Relaxed structures from a DFT study of an O vacancy near the interface of Al2O3 on GaN(0001)

They can include metastable forms and reference structures, such as a clean host or a free molecule. Learned potentials proposed many of the starting structures, and made any amorphous part.

A periodic cell (Al52Ga75H4N75O78, charge +1, net moment 1 μB), relaxed in r2SCAN:
284
Lattice="11.4785 0 0 -0.4415 11.47 0 -0.3313 -0.3754 23.6772" pbc="T T T"
N 7.861 5.5 0.039
N 0.795 10.095 0.044
N 8.744 2.457 0.12
N 2.531 4.018 0.072
N 10.956 4.791 0.109
N 6.537 0.175 0.234
N 0.337 1.693 0.195
N 4.744 6.271 0.168
N 6.958 8.557 0.15
N 3.894 9.366 0.181
N 1.679 7.069 0.259
N 10.042 7.837 0.309
N 9.153 10.892 0.298
Ga 5.159 1.489 0.675
Ga 2.157 2.208 0.702
Ga 7.359 3.741 0.682
Ga 2.544 10.635 0.749
Ga 10.479 3.018 0.772
Ga 4.311 4.475 0.757
Ga 1.221 5.248 0.801
Ga 9.579 6.002 0.806
Ga 6.554 6.751 0.775
Ga 3.476 7.576 0.827
Ga 0.341 8.363 0.847
Ga 5.66 9.829 0.823
Ga 10.967 11.344 0.808
Ga 8.297 0.735 0.862
Ga 8.678 9.085 0.897
N 5.183 1.447 2.665
N 2.11 2.21 2.674
N 10.502 2.98 2.725
N 7.394 3.734 2.68
N 4.305 4.495 2.718
N 1.225 5.268 2.747
N 6.528 6.789 2.736
N 2.539 10.627 2.712
N 10.953 11.38 2.748
N 8.286 0.696 2.787
N 9.611 6.016 2.759
N 3.434 7.565 2.763
N 0.351 8.334 2.78
N 8.719 9.091 2.818
N 5.644 9.856 2.762
Ga 3.428 0.942 3.342
Ga 5.638 3.22 3.336
Ga 6.504 0.186 3.368
Ga 0.352 1.704 3.363
Ga 8.728 2.491 3.373
Ga 2.546 3.983 3.366
Ga 10.941 4.754 3.396
Ga 7.84 5.503 3.369
Ga 4.761 6.276 3.366
Ga 1.67 7.046 3.402
Ga 10.055 7.803 3.4
Ga 6.951 8.569 3.411
Ga 3.866 9.36 3.377
Ga 0.794 10.116 3.409
Ga 9.178 10.885 3.402
N 6.514 0.178 5.32
N 3.417 0.936 5.305
N 0.343 1.696 5.325
N 8.741 2.475 5.332
N 5.638 3.227 5.3
N 2.537 3.988 5.329
N 7.847 5.519 5.325
N 4.756 6.29 5.324
N 3.862 9.355 5.331
N 10.941 4.753 5.354
N 1.661 7.043 5.355
N 10.058 7.804 5.355
N 6.962 8.583 5.356
N 0.781 10.104 5.355
N 9.184 10.876 5.35
Ga 8.29 0.682 5.95
Ga 5.181 1.447 5.939
Ga 4.311 4.501 5.938
Ga 11.388 -0.084 5.992
Ga 2.101 2.204 5.974
Ga 10.508 2.969 5.989
Ga 7.403 3.739 5.954
Ga 1.221 5.263 6
Ga 9.608 6.021 5.985
Ga 6.526 6.792 5.963
Ga 3.429 7.566 5.961
Ga 0.34 8.32 5.997
Ga 8.74 9.088 5.98
Ga 5.63 9.864 5.961
Ga 2.541 10.628 5.977
N 8.299 0.67 7.9
N 5.168 1.444 7.887
N 2.093 2.204 7.939
N 7.407 3.738 7.908
N 4.308 4.51 7.893
N 9.603 6.014 7.948
N 6.532 6.806 7.915
N 3.422 7.57 7.918
N 8.756 9.084 7.937
N 5.628 9.869 7.914
N 2.527 10.624 7.932
N -0.078 -0.096 7.951
N 10.52 2.963 7.96
N 1.214 5.265 7.981
N 0.339 8.309 7.958
Ga 6.519 0.199 8.516
Ga 8.733 2.45 8.531
Ga 5.63 3.222 8.497
Ga 4.76 6.3 8.509
Ga 6.973 8.605 8.528
Ga 3.856 9.36 8.546
Ga 3.416 0.931 8.571
Ga 0.347 1.667 8.622
Ga 2.56 3.98 8.555
Ga 10.913 4.755 8.614
Ga 7.833 5.521 8.574
Ga 1.673 7.06 8.592
Ga 10.057 7.787 8.601
Ga 0.781 10.083 8.615
Ga 9.19 10.877 8.571
N 5.625 3.222 10.432
N 6.51 0.245 10.452
N 3.392 0.93 10.532
N 8.733 2.452 10.467
N 2.59 3.979 10.529
N 7.791 5.522 10.548
N 4.765 6.317 10.452
N 6.975 8.649 10.477
N 3.845 9.374 10.5
N 9.21 10.882 10.52
N 0.345 1.634 10.624
N 10.899 4.758 10.623
N 1.697 7.051 10.587
N 10.053 7.753 10.565
N 0.786 10.023 10.587
Ga 4.381 4.53 11.042
Ga 5.631 9.945 11.018
Ga 5.163 1.472 11.115
Ga 10.465 2.918 11.115
Ga 7.381 3.698 11.061
Ga 1.254 5.25 11.076
Ga 6.497 6.864 11.109
Ga 3.481 7.594 11.123
Ga 8.76 9.116 11.102
Ga 8.281 0.668 11.166
Ga 2.112 2.211 11.202
Ga 2.519 10.62 11.202
Ga 9.511 6.021 11.296
Ga 0.324 8.246 11.261
Ga -0.527 11.279 11.291
H 8.315 0.601 12.699
O 5.329 10.153 12.836
O 7.296 3.259 12.871
O 4.886 4.664 12.889
O 1.302 5.149 12.947
O 6.487 7.398 12.911
O 9.001 8.99 12.949
O 4.909 1.649 12.966
O 10.376 2.964 13.045
O 3.912 7.516 12.967
O 1.812 2.5 13.058
O 8.929 6.133 13.138
O -0.298 10.749 13.106
O 2.522 10.901 13.075
O 0.177 7.891 13.186
Al 5.607 3.149 13.741
Al 0.46 3.659 13.702
Al 8.102 7.672 13.693
Al 5.268 8.605 13.74
Al 4.173 5.982 13.834
Al 4.164 11.192 13.844
Al 8.726 2.865 13.864
Al 0.716 6.434 14.042
Al 10.528 9.241 14.059
Al 1.117 11.182 14.287
Al 2.711 2.46 14.603
O 11.028 5.108 14.582
O 8.632 1.318 14.767
Al 9.318 5.701 14.916
O 6.863 8.605 14.913
O 4.245 9.517 14.93
O 4.089 3.522 14.976
O 5.542 0.482 15.12
O 9.594 7.622 15.072
O 0.417 0.847 15.182
O 3.031 0.806 15.207
O 8.868 4.005 15.156
O 0.717 9.687 15.219
O 6.587 2.96 15.267
O 9.433 10.257 15.26
Al 10.141 0.527 15.373
O 1.234 3.295 15.362
O 4.782 6.629 15.396
Al 7.032 1.182 15.662
O 7.52 5.966 15.75
O 1.23 6.319 15.797
Al 7.938 9.643 15.97
Al 2.977 6.55 16.191
Al 6.481 7.33 16.224
Al 7.423 4.212 16.299
Al 0.139 4.93 16.325
Al 4.496 0.885 16.549
Al 4.09 9.256 16.63
O 7.248 11.094 16.609
Al 0.587 1.999 16.681
Al 4.363 3.954 16.708
O 10.292 1.522 16.825
O 10.075 5.816 16.838
O 2.637 8.216 16.781
Al 1.055 9.149 16.841
Al 9.639 7.548 16.98
O 7.996 8.264 17.089
O 6.162 1.47 17.283
O 3.807 2.392 17.322
O 5.924 4.508 17.393
O 3.219 5.214 17.352
O 5.327 8.145 17.374
O 10.877 8.761 17.4
O 0.119 3.629 17.525
O 3.963 10.797 17.49
O 8.55 3.879 17.741
Al 7.136 0.366 18.134
O 1.487 1.369 18.083
Al 9.515 2.468 18.058
O 1.561 9.859 18.449
Al 9.106 5.339 18.706
O 8.491 1.193 18.795
O 9.667 7.138 18.926
Al 3.383 2.36 19.048
Al 10.306 9.33 19.034
Al 5.048 7.705 19.087
Al 1.547 -0.007 19.187
Al 5.9 4.656 19.224
O -0.623 11.031 19.239
Al 2.899 5.354 19.298
O 1.59 6.646 19.3
O 8.701 10.098 19.31
O 5.906 10.769 19.281
Al 0.338 3.481 19.381
O 2.171 3.686 19.354
O 4.627 6.024 19.37
O 3.711 8.817 19.436
Al 4.085 10.656 19.394
O 10.581 2.205 19.475
O 10.692 4.929 19.526
O 3.389 0.617 19.605
Al 1.902 8.445 19.625
Al 9.884 0.508 19.685
O 4.863 3.265 19.7
O 7.555 5.192 19.709
Al -0.242 6.662 19.821
O 6.499 8.078 19.934
Al 7.141 9.66 19.859
O 0.069 8.496 20.045
O 1.565 -0.285 21.12
O 0.549 3.614 21.306
O 3.016 5.191 21.27
O 3.948 10.619 21.33
O 9.345 0.625 21.412
O 6.74 2.071 21.362
O 2.003 8.625 21.448
O 3.405 2.303 21.531
O 5.799 4.795 21.52
Al 5.261 2.943 21.583
O 8.961 3.849 21.587
O 10.783 6.34 21.565
O 7.266 9.748 21.625
Al 3.146 0.468 21.685
Al 7.608 5.135 21.656
O 8.027 6.926 21.727
O 4.819 7.649 21.727
O 10.037 9.27 21.762
Al 0.46 9.596 21.78
Al 8.355 2.129 21.914
Al 2.243 3.674 21.856
Al 10.611 4.52 21.89
Al 6.63 8.068 21.895
Al 4.46 5.907 21.986
Al 3.633 8.994 22.004
Al 9.627 7.537 22.167
Al 8.772 10.479 22.161
H 6.246 -0.224 22.89
H -0.017 1.299 22.851
H 1.343 6.723 22.916
N 3.087 0.521 23.649
N 5.262 2.873 23.651

A periodic cell (Al52Ga75H4N75O78, charge +1, net moment 1 μB), relaxed in r2SCAN:
284
Lattice="11.4785 0 0 -0.4415 11.47 0 -0.3313 -0.3754 23.6772" pbc="T T T"
N 5.583 3.235 -0.001
N 8.728 2.453 0.133
N 2.521 4.009 0.087
N 10.931 4.8 0.102
N 7.838 5.501 0.065
N 6.941 8.553 0.143
N 0.785 10.095 0.071
N 6.526 0.169 0.238
N 0.326 1.694 0.199
N 4.725 6.274 0.191
N 3.875 9.351 0.181
N 1.66 7.067 0.263
N 10.02 7.843 0.318
N 9.139 10.896 0.294
Ga 5.152 1.481 0.702
Ga 2.148 2.201 0.718
Ga 7.344 3.736 0.712
Ga 10.468 3.025 0.774
Ga 4.299 4.468 0.774
Ga 1.202 5.242 0.8
Ga 9.566 6.005 0.819
Ga 6.533 6.754 0.797
Ga 3.452 7.568 0.847
Ga 5.644 9.826 0.825
Ga 2.537 10.627 0.776
Ga 10.951 11.352 0.822
Ga 8.284 0.733 0.875
Ga 0.323 8.357 0.861
Ga 8.66 9.091 0.906
N 5.182 1.448 2.681
N 2.108 2.21 2.683
N 10.499 2.985 2.726
N 7.393 3.738 2.697
N 4.304 4.497 2.729
N 1.22 5.271 2.745
N 6.525 6.795 2.748
N 2.538 10.628 2.727
N 8.283 0.7 2.795
N 9.607 6.022 2.764
N 3.429 7.569 2.775
N 0.344 8.338 2.788
N 8.713 9.099 2.822
N 5.64 9.859 2.76
N 10.947 11.386 2.756
Ga 6.504 0.188 3.379
Ga 3.427 0.947 3.356
Ga 0.348 1.712 3.373
Ga 8.73 2.494 3.386
Ga 5.637 3.224 3.352
Ga 2.542 3.987 3.371
Ga 10.939 4.759 3.401
Ga 7.841 5.51 3.382
Ga 4.758 6.28 3.377
Ga 1.664 7.048 3.409
Ga 10.049 7.808 3.41
Ga 6.947 8.577 3.421
Ga 3.867 9.363 3.389
Ga 0.789 10.12 3.416
Ga 9.174 10.891 3.415
N 6.525 0.187 5.327
N 3.427 0.949 5.314
N 0.349 1.71 5.334
N 8.753 2.482 5.343
N 5.649 3.236 5.312
N 2.543 3.998 5.332
N 7.862 5.53 5.335
N 4.765 6.299 5.329
N 3.876 9.366 5.337
N 10.95 4.763 5.356
N 1.668 7.052 5.356
N 10.062 7.812 5.361
N 6.97 8.596 5.362
N 0.787 10.116 5.358
N 9.187 10.887 5.361
Ga 5.193 1.454 5.946
Ga 4.317 4.511 5.939
Ga -0.086 -0.071 5.995
Ga 8.296 0.694 5.966
Ga 2.108 2.218 5.981
Ga 10.518 2.987 6.003
Ga 7.418 3.749 5.959
Ga 1.229 5.274 6.004
Ga 9.626 6.029 6.001
Ga 6.538 6.803 5.963
Ga 3.437 7.577 5.961
Ga 0.346 8.329 5.995
Ga 8.748 9.098 5.99
Ga 5.643 9.878 5.971
Ga 2.55 10.639 5.972
N 8.309 0.689 7.923
N 5.191 1.457 7.897
N 7.433 3.755 7.911
N 4.324 4.526 7.894
N 6.559 6.822 7.912
N 3.441 7.592 7.914
N 0.355 8.326 7.949
N 8.771 9.099 7.947
N 5.653 9.893 7.926
N 2.549 10.642 7.923
N -0.069 -0.079 7.955
N 2.108 2.223 7.953
N 10.54 2.993 7.98
N 1.236 5.285 7.982
N 9.643 6.024 7.971
Ga 6.534 0.217 8.547
Ga 8.758 2.471 8.542
Ga 5.655 3.241 8.477
Ga 4.783 6.321 8.492
Ga 6.99 8.617 8.532
Ga 3.881 9.38 8.532
Ga 3.436 0.945 8.555
Ga 0.354 1.685 8.62
Ga 2.575 4.007 8.555
Ga 7.865 5.54 8.567
Ga 1.69 7.079 8.586
Ga 10.081 7.806 8.606
Ga 0.803 10.098 8.59
Ga 9.2 10.892 8.575
Ga 10.963 4.776 8.663
N 5.67 3.243 10.412
N 4.797 6.343 10.429
N 6.514 0.269 10.514
N 3.417 0.948 10.53
N 8.771 2.473 10.484
N 2.627 4.001 10.542
N 7.843 5.545 10.539
N 6.992 8.657 10.484
N 3.888 9.411 10.489
N 9.217 10.899 10.531
N 0.351 1.643 10.634
N 1.729 7.086 10.567
N 10.085 7.783 10.573
N 0.83 10.042 10.553
N 10.998 4.786 10.744
Ga 7.423 3.73 11.027
Ga 4.43 4.551 11.003
Ga 5.662 9.947 11.04
Ga 5.162 1.527 11.107
Ga 2.115 2.233 11.117
Ga 6.53 6.862 11.098
Ga 3.512 7.632 11.082
Ga 8.772 9.124 11.094
Ga 8.309 0.696 11.186
Ga 10.496 2.948 11.162
Ga 1.375 5.301 11.19
Ga 2.555 10.634 11.166
Ga -0.501 11.267 11.25
Ga 9.566 6.043 11.305
Ga 0.36 8.275 11.257
H 8.289 0.628 12.726
O 7.293 3.33 12.85
O 4.871 4.773 12.847
O 4.747 2.003 12.934
O 6.553 7.339 12.917
O 3.947 7.567 12.92
O 8.968 9.01 12.947
O 5.401 10.02 12.895
O 1.91 2.391 13.038
O 2.076 5.619 13.033
O -0.209 10.606 13.023
O 10.309 2.742 13.089
O 8.944 6.142 13.124
O 2.61 10.869 13.086
O 0.192 7.894 13.196
Al 3.767 5.93 13.591
Al 5.662 3.389 13.732
Al 8.135 7.65 13.702
Al 5.347 8.423 13.728
Al 8.659 2.876 13.893
Al 0.397 2.646 13.958
Al 0.798 6.407 13.965
Al 10.512 9.21 13.998
Al 4.182 10.768 13.962
Al 3.34 2.126 14.076
Al 1.125 11.176 14.22
O -0.329 5.102 14.273
O 0.276 0.997 14.699
O 8.59 1.347 14.84
Al 9.537 5.689 14.79
O 4.122 3.456 14.944
O 5.414 0.484 14.994
O 9.557 7.689 15.038
O 6.891 8.54 14.971
O 4.298 9.301 14.999
O 8.881 4.075 15.125
O 2.934 0.777 15.203
O 6.639 2.983 15.227
O 9.491 10.317 15.219
Al 10.133 0.581 15.316
O 4.144 6.255 15.258
O 0.754 9.815 15.297
O 1.02 3.288 15.484
Al 6.934 1.169 15.592
O 1.293 6.238 15.697
O 7.477 5.999 15.948
Al 8.018 9.669 15.901
Al 0.202 4.816 16.131
Al 7.435 4.247 16.316
Al 2.858 6.482 16.395
Al 4.398 0.859 16.527
O 10.245 5.816 16.541
Al 6.745 7.462 16.452
O 7.164 11.044 16.506
Al 4.284 3.955 16.658
Al 4.064 9.142 16.708
O 10.486 1.511 16.781
Al 0.699 2.179 16.87
O 2.567 8.178 16.887
Al 1.042 9.192 16.881
Al 9.695 7.448 16.955
O 8.121 8.386 17.144
O 6.086 1.403 17.202
O 3.762 2.376 17.315
O 5.87 4.418 17.389
O 5.298 7.971 17.366
O 10.871 8.732 17.393
O 3.122 5.118 17.487
O 3.93 10.739 17.456
O 0.102 3.714 17.657
O 8.596 3.883 17.739
Al 7.114 0.332 18.045
Al 9.597 2.463 17.98
O 1.545 1.4 18.188
O 1.525 9.87 18.5
O 8.522 1.155 18.618
O 9.636 6.906 18.788
Al 8.996 5.204 18.903
Al 3.336 2.321 19.04
Al 10.34 9.413 18.983
Al 5.019 7.636 19.147
Al 5.82 4.581 19.2
O 5.908 10.748 19.231
O -0.624 11.087 19.227
Al 1.559 -0.006 19.266
O 1.542 6.595 19.332
O 8.713 10.098 19.314
Al 2.853 5.294 19.377
O 4.591 5.967 19.411
O 3.688 8.78 19.395
Al 4.08 10.625 19.399
O 10.546 2.183 19.471
Al 0.297 3.467 19.493
O 2.133 3.626 19.479
O 3.404 0.582 19.621
Al 1.847 8.406 19.623
Al 9.837 0.51 19.666
O 4.81 3.215 19.724
O 10.593 4.844 19.72
O 7.443 5.11 19.767
Al -0.301 6.618 19.809
Al 7.143 9.652 19.846
O 6.502 8.066 19.9
O -0.014 8.443 19.976
O 1.554 -0.283 21.153
O 2.972 5.181 21.313
O 3.941 10.575 21.325
O 9.285 0.621 21.382
O 6.705 2.036 21.364
O 0.506 3.554 21.379
O 1.955 8.626 21.43
O 3.396 2.266 21.58
Al 5.23 2.913 21.62
O 8.901 3.841 21.614
O 5.742 4.754 21.592
O 10.769 6.37 21.578
O 7.263 9.727 21.608
Al 3.157 0.446 21.725
Al 7.539 5.107 21.735
O 8.01 6.905 21.715
O 4.797 7.629 21.691
O 10.041 9.282 21.771
Al 0.441 9.613 21.839
Al 8.313 2.122 21.937
Al 2.219 3.634 21.873
Al 10.567 4.529 21.872
Al 6.617 8.056 21.9
Al 4.426 5.885 22.019
Al 3.598 8.964 22.014
Al 9.608 7.544 22.182
Al 8.758 10.482 22.161
H 6.233 -0.218 22.894
H -0.019 1.309 22.854
H 1.322 6.719 22.92
N 3.084 0.503 23.671

A periodic cell (Al52Ga75H4N75O78, charge +1, net moment 1 μB), relaxed in r2SCAN:
284
Lattice="11.4785 0 0 -0.4415 11.47 0 -0.3313 -0.3754 23.6772" pbc="T T T"
N 5.592 3.239 0.002
N 8.737 2.454 0.133
N 2.526 4.013 0.077
N 10.945 4.795 0.103
N 7.851 5.498 0.062
N 6.952 8.552 0.147
N 0.795 10.1 0.07
N 6.532 0.169 0.238
N 0.334 1.693 0.201
N 4.732 6.276 0.188
N 3.882 9.357 0.175
N 1.668 7.068 0.26
N 10.035 7.837 0.308
N 9.149 10.891 0.299
Ga 5.156 1.484 0.697
Ga 2.155 2.207 0.712
Ga 7.351 3.735 0.707
Ga 10.476 3.021 0.775
Ga 4.304 4.471 0.767
Ga 1.214 5.242 0.799
Ga 9.577 6.002 0.814
Ga 6.541 6.752 0.792
Ga 3.461 7.573 0.84
Ga 5.651 9.824 0.823
Ga 2.545 10.63 0.772
Ga 10.96 11.35 0.823
Ga 8.291 0.73 0.87
Ga 0.333 8.36 0.855
Ga 8.672 9.085 0.901
N 5.181 1.443 2.68
N 2.109 2.207 2.681
N 10.501 2.979 2.726
N 7.392 3.733 2.694
N 4.302 4.494 2.726
N 1.221 5.266 2.746
N 6.523 6.788 2.745
N 2.539 10.622 2.726
N 8.283 0.692 2.792
N 9.608 6.017 2.762
N 3.428 7.564 2.771
N 0.347 8.333 2.784
N 8.715 9.09 2.819
N 5.639 9.851 2.76
N 10.951 11.378 2.757
Ga 5.634 3.22 3.347
Ga 6.502 0.18 3.375
Ga 3.425 0.94 3.354
Ga 0.35 1.705 3.371
Ga 8.728 2.488 3.379
Ga 2.542 3.982 3.372
Ga 10.939 4.754 3.4
Ga 7.838 5.504 3.376
Ga 4.755 6.275 3.376
Ga 1.665 7.043 3.41
Ga 10.053 7.803 3.408
Ga 6.948 8.569 3.417
Ga 3.864 9.354 3.391
Ga 0.792 10.112 3.42
Ga 9.176 10.883 3.409
N 6.516 0.173 5.323
N 3.416 0.934 5.311
N 0.345 1.696 5.328
N 8.742 2.474 5.332
N 5.638 3.227 5.307
N 2.536 3.987 5.331
N 7.846 5.52 5.327
N 4.753 6.29 5.331
N 3.862 9.349 5.34
N 10.94 4.753 5.353
N 1.661 7.04 5.357
N 10.061 7.805 5.359
N 6.964 8.583 5.359
N 0.782 10.1 5.362
N 9.186 10.875 5.352
Ga 5.182 1.444 5.939
Ga 4.308 4.502 5.947
Ga 11.391 -0.085 5.997
Ga 8.293 0.681 5.95
Ga 2.102 2.206 5.982
Ga 10.509 2.969 5.992
Ga 7.406 3.739 5.955
Ga 1.221 5.261 6.006
Ga 9.608 6.022 5.988
Ga 6.525 6.792 5.967
Ga 3.424 7.561 5.978
Ga 0.344 8.315 6.011
Ga 8.742 9.089 5.985
Ga 5.631 9.86 5.968
Ga 2.542 10.625 5.984
N 8.306 0.67 7.896
N 5.173 1.44 7.882
N 2.098 2.207 7.944
N 7.414 3.741 7.905
N 4.307 4.513 7.899
N 9.604 6.02 7.943
N 6.534 6.807 7.915
N 3.416 7.563 7.934
N 8.76 9.089 7.938
N 5.63 9.863 7.917
N 2.534 10.621 7.935
N -0.07 -0.098 7.953
N 10.524 2.963 7.956
N 1.214 5.261 7.974
N 0.351 8.301 7.971
Ga 6.527 0.196 8.506
Ga 8.738 2.451 8.529
Ga 5.636 3.22 8.481
Ga 4.766 6.303 8.521
Ga 6.979 8.602 8.53
Ga 3.421 0.93 8.567
Ga 0.351 1.67 8.62
Ga 2.554 3.989 8.57
Ga 10.919 4.761 8.617
Ga 7.836 5.525 8.574
Ga 1.671 7.033 8.633
Ga 10.062 7.79 8.599
Ga 3.857 9.353 8.554
Ga 0.789 10.079 8.618
Ga 9.196 10.882 8.572
N 6.524 0.238 10.435
N 5.643 3.212 10.409
N 3.405 0.924 10.527
N 8.738 2.447 10.463
N 2.608 3.977 10.538
N 7.79 5.531 10.548
N 4.78 6.322 10.464
N 6.99 8.65 10.475
N 3.854 9.369 10.509
N 9.226 10.894 10.521
N 0.353 1.64 10.62
N 10.873 4.766 10.602
N 1.698 6.997 10.627
N 10.061 7.767 10.56
N 0.802 10.022 10.59
Ga 7.39 3.702 11.041
Ga 4.402 4.519 11.015
Ga 5.646 9.943 11.003
Ga 5.183 1.467 11.084
Ga 10.467 2.931 11.113
Ga 6.509 6.872 11.133
Ga 3.482 7.588 11.144
Ga 8.774 9.128 11.095
Ga 8.289 0.671 11.169
Ga 2.124 2.213 11.177
Ga 0.343 8.234 11.243
Ga 2.535 10.619 11.206
Ga 1.266 5.173 11.28
Ga 9.522 6.029 11.267
Ga -0.507 11.289 11.285
H 8.288 0.587 12.703
O 7.281 3.274 12.848
O 5.401 10.175 12.832
O 4.973 1.601 12.947
O 4.878 4.636 12.853
O 6.58 7.448 12.929
O 9.045 9.046 12.942
O 4.026 7.552 12.969
O 1.847 2.471 13.058
O 10.326 2.858 13.06
O 8.991 6.178 13.115
O -0.239 10.799 13.111
O 2.585 10.912 13.085
O 2.2 5.651 13.223
O 0.226 7.948 13.185
Al 0.436 3.562 13.578
Al 3.912 5.9 13.648
Al 5.6 3.158 13.724
Al 8.178 7.71 13.702
Al 5.341 8.616 13.711
Al 4.693 -0.217 13.773
Al 8.677 2.902 13.875
Al 0.908 6.534 14.004
Al 10.577 9.292 14.029
O -0.236 5.142 14.285
Al 1.181 11.209 14.296
Al 2.701 2.445 14.617
O 8.636 1.363 14.789
Al 9.557 5.738 14.803
O 4.109 3.432 14.931
O 4.331 9.456 14.941
O 9.604 7.689 15.038
O 6.943 8.636 14.973
O 5.55 0.495 15.127
O 8.903 4.123 15.09
O 3.021 0.808 15.241
O 0.473 0.903 15.181
O 6.652 3.008 15.246
O 0.771 9.721 15.231
O 9.515 10.348 15.23
Al 10.192 0.618 15.317
O 1.216 3.345 15.325
O 4.235 6.118 15.355
Al 7.033 1.223 15.67
O 1.325 6.323 15.751
O 7.542 6.062 15.937
Al 8.045 9.746 15.938
Al 0.309 4.863 16.204
Al 7.454 4.299 16.283
Al 2.922 6.539 16.42
Al 6.782 7.526 16.426
Al 4.489 0.92 16.538
O 10.311 5.833 16.536
Al 4.339 4.083 16.612
Al 4.123 9.25 16.623
O 7.267 11.132 16.605
Al 0.623 2.026 16.708
O 10.326 1.581 16.799
Al 9.722 7.47 16.946
O 2.648 8.242 16.852
Al 1.079 9.19 16.854
O 8.16 8.43 17.146
O 6.153 1.491 17.285
O 3.81 2.465 17.271
O 5.328 8.035 17.336
O 5.911 4.502 17.382
O -0.57 8.742 17.389
O 0.23 3.667 17.538
O 3.127 5.162 17.507
O 3.98 10.796 17.482
O 8.601 3.927 17.722
Al 9.511 2.471 18.04
Al 7.123 0.378 18.127
O 1.542 1.397 18.102
O 1.548 9.881 18.481
O 8.489 1.202 18.777
O 9.643 6.936 18.779
Al 9.019 5.234 18.887
Al 3.367 2.359 18.983
Al 10.363 9.429 18.971
Al 5.035 7.674 19.107
Al 1.581 0.024 19.218
Al 5.845 4.613 19.193
O -0.602 11.104 19.212
O 1.567 6.623 19.322
O 8.742 10.113 19.339
O 5.919 10.755 19.269
Al 0.346 3.463 19.399
Al 2.878 5.318 19.379
O 4.616 6.003 19.41
O 3.703 8.8 19.422
Al 4.086 10.65 19.391
O 10.574 2.208 19.451
O 2.167 3.639 19.468
O 3.407 0.625 19.602
O 10.657 4.858 19.601
Al 1.865 8.431 19.622
Al 9.876 0.528 19.693
O 4.833 3.242 19.714
O 7.474 5.119 19.773
Al -0.276 6.627 19.781
Al 7.166 9.657 19.849
O 6.513 8.075 19.895
O 0.001 8.456 19.974
O 1.564 -0.267 21.136
O 0.526 3.569 21.342
O 2.988 5.197 21.307
O 3.938 10.604 21.322
O 9.338 0.63 21.415
O 6.723 2.051 21.375
O 1.964 8.639 21.433
O 10.761 6.344 21.541
O 3.421 2.285 21.592
Al 5.243 2.926 21.608
O 8.933 3.843 21.599
O 5.759 4.767 21.592
O 7.282 9.729 21.614
Al 3.158 0.469 21.714
Al 7.56 5.111 21.725
O 8.02 6.911 21.717
O 4.814 7.646 21.709
O 10.061 9.278 21.779
Al 0.455 9.629 21.829
Al 8.335 2.125 21.934
Al 2.232 3.644 21.852
Al 10.596 4.513 21.876
Al 6.628 8.061 21.897
Al 4.443 5.901 22.012
Al 3.611 8.983 21.999
Al 9.625 7.537 22.169
Al 8.779 10.479 22.163
H 6.237 -0.219 22.894
H -0.016 1.304 22.857
H 1.334 6.719 22.917
N 3.087 0.509 23.67
